Relaxed structures: amorphous Sn54Zn25Ge16In5 oxide

A learned potential made each cell by melting and quenching, and DFT then relaxed it at 0 K.

A cell of the glass, with its volume free (Ge6In2O64Sn20Zn9), relaxed in r2SCAN+rVV10:
101
Lattice="10.8381 0 0 0 10.8381 0 0 0 10.8381" pbc="T T T"
O 4.977 1.508 0.103
O 4.287 4.326 0.094
Ge 2.534 9.212 0.222
O 1.655 5.152 0.418
O 10.061 10.073 0.407
Sn 5.583 5.99 0.482
O 7.255 10.572 0.487
O 5.991 7.96 0.612
O 7.205 2.799 0.824
O 3.309 7.67 0.802
Sn 8.793 0.854 1.259
O 3.962 10.128 1.296
Sn 8.493 4.165 1.449
O 1.15 1.898 1.482
O 7.279 5.772 1.621
Sn 5.711 0.456 1.705
O 0.298 7.008 1.67
O 8.563 8.246 1.749
Zn 2.37 6.297 1.804
O 1.622 9.475 1.89
Zn 2.535 0.542 2.03
Sn 10.535 8.955 2.144
Sn 4.677 8.31 2.183
O 9.39 2.616 2.325
O 4.649 6.225 2.283
O 7.368 1.08 2.815
O 9.89 0.013 2.863
O 9.259 5.415 2.875
Ge 8.182 6.914 2.902
O 5.964 9.659 2.852
O 4.439 1.386 2.98
Sn 0.189 2.035 3.294
O 0.938 3.847 3.727
O 5.653 3.896 3.66
O 2.057 6.159 3.689
O 1.766 0.871 3.83
O 9.923 7.684 3.9
Sn 0.044 5.692 4.029
Zn 5.594 5.714 4.049
O 6.933 7.065 4.066
O 4.159 8.217 4.139
Ge 5.02 2.441 4.283
Sn 8.02 0.849 4.708
Zn 5.443 9.668 4.716
Zn 2.522 4.285 4.827
O 9.85 1.768 4.974
O 1.451 9.107 5.001
Sn 2.694 7.405 5.203
O 7.307 9.865 5.169
Ge 2.145 10.715 5.202
O 6.207 1.656 5.342
O 3.613 2.725 5.338
O 9.73 5.007 5.503
O 3.847 10.563 5.591
O 3.894 5.665 5.685
O 0.926 6.532 5.911
In 10.398 8.192 5.943
O 9.782 10.122 6.266
O 1.491 0.947 6.51
O 1.647 3.937 6.627
O 8.185 1.018 6.86
O 8.421 7.721 6.862
Sn 10.242 1.165 6.972
O 3.394 7.972 6.972
O 6.202 5.843 7.073
Sn 7.897 9.696 7.122
Sn 2.816 2.439 7.232
Sn 10.713 4.818 7.185
Zn 6.22 1.425 7.39
Ge 4.508 5.573 7.383
In 4.166 9.762 7.586
O 6.104 10.263 7.695
O 0.485 8.448 7.781
O 10.217 2.958 7.894
O 4.101 1.133 7.997
Ge 7.634 6.497 7.955
O 4.1 3.91 8.052
O 8.881 5.279 8.171
Zn 2.092 7.556 8.436
O 0.136 0.407 8.737
O 6.947 2.607 8.699
O 0.897 5.613 8.816
O 3.629 6.242 8.828
O 8.555 9.792 9.028
Zn 8.714 3.405 9.138
O 6.874 7.584 9.096
O 2.001 2.715 9.295
Sn 10.516 9.334 9.35
O 3.624 9.393 9.538
Sn 2.692 4.603 9.667
Zn 3.775 0.557 9.85
O 6.586 5.035 9.917
O 9.486 7.6 10.043
Sn 5.854 3.157 10.212
O 1.239 8.228 10.195
Sn 0.644 1.575 10.368
O 9.529 1.921 10.53
O 2.031 0.15 10.607
Sn 7.734 8.653 10.609
O 9.619 4.629 10.737
Sn 10.83 6.232 10.658

A cell of the glass, with its volume free (Ge6In2O64Sn20Zn9), relaxed in r2SCAN+rVV10:
101
Lattice="10.8235 0 0 0 10.8235 0 0 0 10.8235" pbc="T T T"
O 8.136 9.661 0.12
Zn 9.384 0.53 0.338
O 6.459 0.765 0.273
O 1.556 8.147 0.271
O 9.925 7.005 0.402
Sn 3.561 8.588 0.445
In 2.544 1.133 0.626
Sn 5.48 2.45 0.682
Sn 0.316 3.765 0.65
O 6.639 6.038 0.819
O 9.134 4.079 0.852
O 4.386 4.211 1.036
O 5.414 8.997 1.053
O 1.492 5.334 1.184
Ge 0.734 6.942 1.163
Sn 6.866 10.302 1.768
O 4.262 1.321 1.872
O 3.8 6.777 1.921
O 8.644 0.751 2.059
Zn 6.161 7.451 2.118
O 1.365 0.715 2.219
O 10.514 2.627 2.275
O 2.13 3.172 2.261
O 6.527 2.891 2.377
Sn 3.206 4.87 2.498
O 2.999 9.098 2.453
Sn 8.48 2.791 2.664
O 7.508 8.767 2.8
O 0.559 6.88 2.906
O 10.732 9.441 3.252
Ge 1.06 2.235 3.388
O 9.18 4.447 3.53
O 6.259 0.319 3.618
Ge 3.531 7.696 3.598
Sn 4.755 1.662 3.739
Sn 1.847 10.247 3.659
Zn 9.58 0.15 3.795
O 4.271 3.697 3.928
O 5.236 7.769 3.907
Ge 10.379 7.86 3.917
O 8.8 7.123 4.04
O 2.787 6.066 4.102
O 3.049 0.923 4.509
O 8.619 1.866 4.455
O 0.543 0.855 4.563
O 6.703 5.443 4.635
Ge 8.449 5.505 4.649
Zn 6.859 8.605 4.676
O 2.521 8.739 4.85
O 1.153 3.3 4.877
O 8.568 9.992 5.236
O 5.721 2.144 5.479
Sn 5.496 4.165 5.534
Zn 2.214 4.89 5.525
Sn 7.296 0.811 5.556
O 0 7.893 5.625
O 6.09 10.015 6.002
Zn 1.774 1.589 6.113
Zn 10.436 3.683 6.328
O 9.166 5.19 6.253
O 3.954 4.954 6.442
O 7.726 7.573 6.512
O 4.679 7.676 6.676
Sn 9.332 8.807 6.712
In 1.703 8.891 6.828
O 0.103 10.244 6.974
O 8.388 1.623 7.097
O 6.807 4.088 7.061
O 1.181 4.706 7.149
Ge 4.972 9.299 7.122
O 3.397 10.208 7.203
O 0.281 2.255 7.546
O 2.891 1.988 7.696
Sn 7.644 5.939 7.671
O 2.14 7.212 7.845
Sn 3.905 6.338 7.951
Sn 9.955 0.736 8.246
O 10.376 7.821 8.249
O 8.552 9.887 8.271
O 6.031 1.311 8.358
Zn 0.554 6.175 8.362
Sn 7.401 2.793 8.573
O 5.82 5.955 8.58
Sn 1.844 3.447 8.683
Sn 4.114 0.671 8.753
O 5.332 9.682 8.803
O 8.514 4.58 8.929
O 3.417 4.726 9.158
O 8.097 7.123 9.383
Zn 6.97 10.528 9.437
O 8.836 1.74 9.653
O 0.466 4.706 9.653
Sn 9.456 8.649 9.849
O 10.587 10.432 9.933
O 4.079 7.119 9.997
O 3.949 2.086 10.171
O 6.375 3.686 10.17
O 3.123 10.333 10.26
O 1.184 2.335 10.372
Sn 5.086 5.392 10.414
Sn 8.359 5.614 10.706

A cell of the glass, with its volume free (Ge6In2O65Sn20Zn10), relaxed in r2SCAN+rVV10:
103
Lattice="10.865 0 0 0 10.865 0 0 0 10.865" pbc="T T T"
Sn 2.362 1.409 0.138
O 7.343 0.894 0.228
Sn 4.081 4.196 0.409
O 0.377 1.582 0.721
O 5.494 5.846 0.701
O 6.009 3.321 0.789
O 8.917 3.169 0.915
Sn 7.38 4.84 0.919
O 3.371 7.948 1.126
O 10.16 8.428 1.172
Sn 3.994 9.79 1.281
O 9.473 5.558 1.444
O 2.11 10.658 1.414
O 3.74 2.338 1.503
O 1.123 6.77 1.614
O 9.485 0.134 1.665
O 0.989 4.092 1.771
Sn 8.364 9.31 1.753
Ge 10.126 3.953 1.97
Sn 5.773 1.85 2.142
O 5.655 10.73 2.102
O 3.41 4.926 2.213
Zn 4.414 6.703 2.244
Ge 10.245 7.006 2.246
Sn 0.475 0.268 2.535
O 5.971 7.862 2.696
Ge 1.714 5.459 2.758
O 7.338 4.923 2.92
O 8.683 7.61 3.023
Zn 3.063 3.006 3.282
O 1.559 1.718 3.445
O 3.851 9.611 3.414
O 7.323 2.122 3.477
O 7.74 10.001 3.543
O 0.088 6.128 3.621
O 9.916 3.595 3.678
O 2.678 6.746 3.728
O 4.863 2.661 3.782
O 0.678 9.549 3.822
Sn 7.094 6.664 3.962
Sn 5.754 9.516 4.019
Zn 2.387 8.722 4.221
O 1.828 4.327 4.409
O 10.133 0.931 4.463
Sn 8.104 0.743 4.817
Sn 6.321 3.503 4.848
O 5.703 5.41 4.789
Sn 0.478 2.626 4.856
Zn 9.981 5.28 5.075
O 6.149 0.203 5.272
O 6.204 8.012 5.325
Zn 10.727 10.055 5.511
Sn 2.244 6.094 5.571
O 8.351 6.219 5.581
O 3.099 7.966 5.949
O 7.951 2.511 5.972
O 0.389 6.515 6.141
O 8.919 10.265 6.247
O 1.758 1.978 6.316
O 10.409 3.685 6.269
Zn 5.128 6.695 6.348
O 5.359 2.853 6.531
O 3.702 5.264 6.58
Zn 5.358 0.805 6.916
O 1.013 10.1 7.094
Ge 2.068 0.642 7.349
O 6.493 5.074 7.334
Ge 7.823 6.177 7.299
O 3.652 10.711 7.283
Sn 8.999 3.238 7.61
In 3.234 8.765 7.931
O 9.238 5.314 7.962
O 7.393 7.7 8.047
Sn 8.434 9.5 8.035
O 1.421 4.703 8.091
Sn 0.163 6.365 8.117
Ge 5.859 3.341 8.186
O 6.701 10.436 8.162
O 2.019 7.142 8.376
O 4.658 7.181 8.378
O 10.002 8.241 8.379
Sn 3.29 5.504 8.512
O 5.214 1.712 8.743
O 7.478 3.069 8.837
O 1.631 1.074 9.018
Zn 1.07 3.076 8.963
O 10.074 2.535 9.125
Zn 0.364 9.833 9.054
O 4.799 4.333 9.228
O 9.508 10.675 9.387
O 2.011 9.222 9.829
Sn 5.915 0.202 9.882
In 6.08 7.347 10.043
O 0.098 6.51 10.099
O 2.568 3.224 10.25
O 7.752 5.985 10.206
Zn 9.227 7.347 10.358
O 3.002 5.794 10.456
O 5.234 9.209 10.455
O 4.085 0.424 10.741
Sn 9.328 1.373 10.742
Sn 1.842 7.419 10.728
O 7.783 8.645 10.844

A cell of the glass, with its volume free (Ge6In2O64Sn20Zn9), relaxed in r2SCAN+rVV10:
101
Lattice="10.809 0 0 0 10.809 0 0 0 10.809" pbc="T T T"
Sn 0.097 1.226 0.138
O 0.44 3.14 0.1
In 3.989 3.083 0.066
O 7.832 8.648 0.122
Sn 3.69 7.033 0.396
O 7.359 0.526 0.708
O 8.889 5.839 0.81
O 4.04 5.083 0.938
O 2.845 8.957 0.935
Sn 7.399 4.358 0.957
O 10.375 8.553 0.994
O 1.855 0.815 1.222
O 1.976 6.412 1.539
O 9.842 0.791 1.771
O 2.336 3.304 1.773
O 4.419 1.981 1.864
Sn 8.902 9.701 1.881
O 5.543 10.008 1.994
O 4.57 7.394 2.187
Sn 6.177 1.164 2.324
Ge 2.819 4.931 2.322
O 7.437 2.756 2.425
Sn 0.686 7.85 2.449
Ge 2.777 1.677 2.542
O 6.933 5.379 2.649
Zn 8.646 6.575 2.555
O 7.792 8.307 2.845
Sn 3.839 9.17 2.817
Zn 6.224 7.252 3.09
O 9.9 3.735 3.178
O 7.859 0.242 3.32
O 2.973 0.042 3.36
Sn 9.115 1.949 3.393
O 10.33 6.548 3.415
O 10.253 9.365 3.42
O 3.967 4.534 3.74
O 1.667 5.017 3.796
O 2.201 8.127 3.787
Zn 5.867 4.644 4.134
O 5.419 1.167 4.257
O 2.572 2.208 4.269
O 4.943 9.085 4.501
Zn 6.616 10.061 4.52
O 10.375 0.746 4.639
Sn 10.576 4.963 4.607
Ge 2.537 3.873 4.882
O 6.229 6.48 4.956
Ge 9.838 9.818 5.135
Zn 3.107 0.496 5.278
O 8.744 2.491 5.436
O 0.731 3.445 5.573
O 6.225 3.433 5.64
O 10.525 8.27 5.645
O 8.133 9.204 5.586
Zn 4.945 7.631 5.711
Sn 1.718 7.984 5.792
Ge 5.691 1.756 5.93
O 9.066 5.448 5.932
O 1.983 9.954 6.049
O 1.011 6.094 6.141
O 6.725 0.38 6.306
Sn 10.484 1.88 6.377
Zn 7.432 6.692 6.412
O 3.229 4.178 6.452
O 4.095 1.542 6.688
Sn 7.939 3.768 6.795
O 3.411 7.378 6.812
O 10.017 10.632 6.953
In 10.181 6.943 7.315
O 1.365 1.401 7.384
O 5.637 8.51 7.437
Sn 7.397 9.665 7.443
O 7.131 5.325 7.727
O 9.665 3.173 7.751
Zn 2.462 5.669 7.751
O 0.964 8.189 7.889
Sn 1.082 10.179 7.887
Sn 2.84 2.767 7.954
O 8.283 7.868 8.05
O 6.863 2.578 8.08
Ge 4.103 8.233 8.426
O 1.395 4.215 8.487
O 3.135 9.719 8.615
O 4.114 3.981 8.953
Zn 5.945 4.423 8.95
O 9.818 5.947 9.1
O 6.997 10.633 9.07
O 3.233 6.831 9.239
Sn 10.406 4.048 9.431
O 9.476 1.01 9.584
O 2.767 1.783 9.709
Sn 7.629 1.742 9.77
O 0.958 10.508 9.867
Sn 8.189 6.863 10.01
O 5.037 8.256 10.08
O 8.582 3.513 10.31
O 6.558 5.737 10.371
O 4.779 0.35 10.504
Sn 2.905 10.65 10.482
O 6.155 3 10.777
Sn 6.168 9.794 10.786

A cell of the glass, with its volume free (Ge6In2O64Sn20Zn9), relaxed in r2SCAN+rVV10:
101
Lattice="10.7178 0 0 0 10.7178 0 0 0 10.7178" pbc="T T T"
Sn 6.036 0.591 0.106
Sn 8.205 3.3 0.056
O 3.287 4.331 0.054
O 7.862 10.212 0.292
Ge 3.954 8.483 0.539
O 0.113 10.184 0.456
O 9.658 1.99 0.577
Sn 1.947 5.642 0.728
O 7.808 6.853 0.717
Sn 5.034 3.718 0.891
Sn 9.572 5.935 0.982
O 1.815 1.878 1.096
O 6.74 2.364 1.072
O 0.498 7.227 1.062
O 3.226 6.972 1.369
Zn 9.325 0.338 1.513
Sn 1.82 10.626 1.535
O 5.397 8.05 1.565
O 8.542 4.374 1.679
In 7.365 8.635 1.718
O 6.017 0.057 2.045
O 3.518 9.671 2
O 5.775 5.085 2.127
O 1.218 4.723 2.51
O 3.81 3.245 2.705
Zn 4.653 6.531 2.694
O 9.058 9.473 2.688
Zn 10.579 8.185 2.92
Sn 1.796 2.801 2.968
O 9.653 6.437 2.972
O 0.97 9.734 3.145
Zn 6.384 1.555 3.289
Zn 7.374 4.832 3.396
Sn 4.929 9.678 3.429
O 2.394 0.987 3.565
O 8.282 1.187 3.67
O 0.076 1.738 3.805
O 6.739 8.89 3.786
O 6.258 3.299 4.15
Sn 0.078 5.354 4.243
O 4.212 7.912 4.211
Ge 4.561 3.69 4.281
O 9.166 4.115 4.269
O 4.053 5.376 4.44
O 5.038 0.601 4.466
Ge 1.077 0.219 4.613
Ge 9.288 2.364 4.573
Sn 8.303 9.899 4.592
O 0.732 7.23 4.777
O 1.294 3.906 4.948
Zn 2.453 8.013 4.936
O 6.711 6.183 5.069
O 8.791 7.833 5.133
O 10.253 10.055 5.371
O 3.76 2.863 5.592
O 2.091 9.762 5.583
Sn 4.879 6.603 5.818
O 7.296 10.675 6.089
O 1.404 1.316 6.241
Zn 4.904 1.191 6.26
O 9.204 2.213 6.269
Ge 7.591 7.21 6.38
Sn 10.395 8.195 6.445
O 3.224 7.478 6.746
O 5.964 8.127 6.69
Sn 2.043 3.225 6.772
O 10.268 6.23 6.996
O 6.109 2.346 7.206
Sn 7.812 1.351 7.426
O 8.588 8.464 7.4
O 4.075 10.443 7.466
Sn 2.084 10.563 7.474
O 1.993 5.148 7.555
O 4.635 5.513 7.616
O 7.448 5.914 7.579
O 0.894 8.956 7.968
Zn 5.117 3.666 8.137
O 3.361 2.745 8.185
O 0.401 3.251 8.156
Ge 3.126 6.426 8.204
O 9.38 0.164 8.32
Sn 5.235 9.099 8.386
Sn 0.118 5.184 8.592
O 6.648 0 8.765
O 8.382 2.5 8.996
O 1.628 0.78 9.166
Sn 8.343 9.408 9.17
O 4.112 7.565 9.333
In 10.443 1.612 9.387
O 1.663 6.675 9.431
O 6.742 8.125 9.385
Sn 7.185 6.181 9.517
O 8.929 5.135 9.739
O 9.571 7.93 9.784
Zn 2.762 2.268 9.967
O 6.231 4.434 9.977
Sn 0.686 8.514 10.063
O 4.809 9.799 10.288
O 4.576 1.968 10.627
O 0.357 4.749 10.65
O 2.402 9.246 10.651

A cell of the glass, with its volume free (Ge6In2O64Sn20Zn9), relaxed in r2SCAN+rVV10:
101
Lattice="10.7238 0 0 0 10.7238 0 0 0 10.7238" pbc="T T T"
O 5.409 10.315 0.123
O 6.378 7.629 0.167
O 4.075 4.721 0.345
Sn 10.278 7.678 0.297
O 9.795 3.954 0.37
O 0.668 5.993 0.419
Zn 2.719 6.098 0.563
O 4.837 2.083 0.776
O 2.478 7.936 0.911
Sn 7.097 9.497 0.876
O 7.473 2.839 1.034
O 1.486 1.981 1.419
Sn 8.169 4.905 1.363
Sn 4.106 0.319 1.561
O 8.921 6.716 1.552
O 9.576 1.515 1.745
O 9.951 9.067 1.74
Sn 0.322 0.113 1.916
Zn 10.711 3.204 1.875
Sn 4.976 3.703 1.88
Zn 5.73 7.116 1.907
O 2.311 10.123 2.044
O 7.068 0.36 2.202
O 6.278 5.236 2.269
O 4.71 9.256 2.392
Ge 3.049 8.485 2.495
Ge 7.969 1.879 2.593
O 7.228 8.447 2.619
O 3.992 6.867 2.813
O 8.63 4.037 3.098
O 0.283 6.878 3.211
Zn 2.386 2.06 3.301
O 3.584 3.762 3.284
O 4.076 1.076 3.356
O 6.358 2.838 3.374
Sn 9.082 7.682 3.403
O 0.607 3.842 3.544
O 0.835 0.671 3.797
Zn 6.093 9.4 3.919
O 8.759 1.609 4.234
Ge 0.671 5.487 4.195
O 2.472 8.437 4.196
Sn 6.997 4.719 4.269
O 7.715 6.553 4.35
Zn 5.527 1.451 4.57
O 9.524 9.256 4.564
Zn 10.614 2.293 4.675
O 2.353 5.513 4.853
Sn 3.876 6.952 4.851
O 5.007 5.207 5.037
O 6.62 0.01 5.175
O 2.28 2.605 5.2
Ge 3.542 4.013 5.187
O 5.165 8.441 5.337
In 1.223 9.821 5.271
O 10.159 5.777 5.385
Sn 8.57 0.078 5.591
O 4.802 2.638 5.947
O 7.547 3.929 6.02
O 10.568 0.397 6.214
O 3.188 10.611 6.312
O 10.455 3.092 6.488
O 0.714 8.322 6.659
Sn 9.251 4.743 6.759
O 3.474 7.25 6.774
Sn 3.021 1.848 6.896
O 3.044 4.116 7.031
Sn 4.442 9.116 7.137
O 8.352 9.383 7.149
O 8.477 1.313 7.262
Zn 6.149 3.44 7.298
O 8.149 6.332 7.421
Ge 10.24 1.613 7.531
In 9.669 7.817 7.67
O 0.282 5.957 7.938
O 1.384 1.403 8.028
Sn 1.897 7.394 8.01
O 5.662 10.696 7.977
O 6.136 8.233 8.244
O 5.563 5.118 8.332
Ge 7.152 9.723 8.377
O 4.044 2.408 8.603
O 9.302 4.119 8.645
O 3.139 8.915 8.646
Sn 3.753 4.456 8.939
O 6.668 2.39 8.996
Sn 6.957 6.519 9.144
O 2.662 6.061 9.278
O 10.061 1.793 9.367
O 0.615 8.261 9.407
Sn 5.188 1.182 9.648
Sn 0.271 4.823 9.584
O 8.801 7.54 9.626
O 1.798 3.567 9.701
Sn 8.369 2.832 9.912
O 7.878 10.252 9.887
Sn 1.431 1.6 10.085
O 3.194 0.544 10.308
O 7.396 4.913 10.275
Zn 2.192 9.397 10.261
O 0.619 10.581 10.666
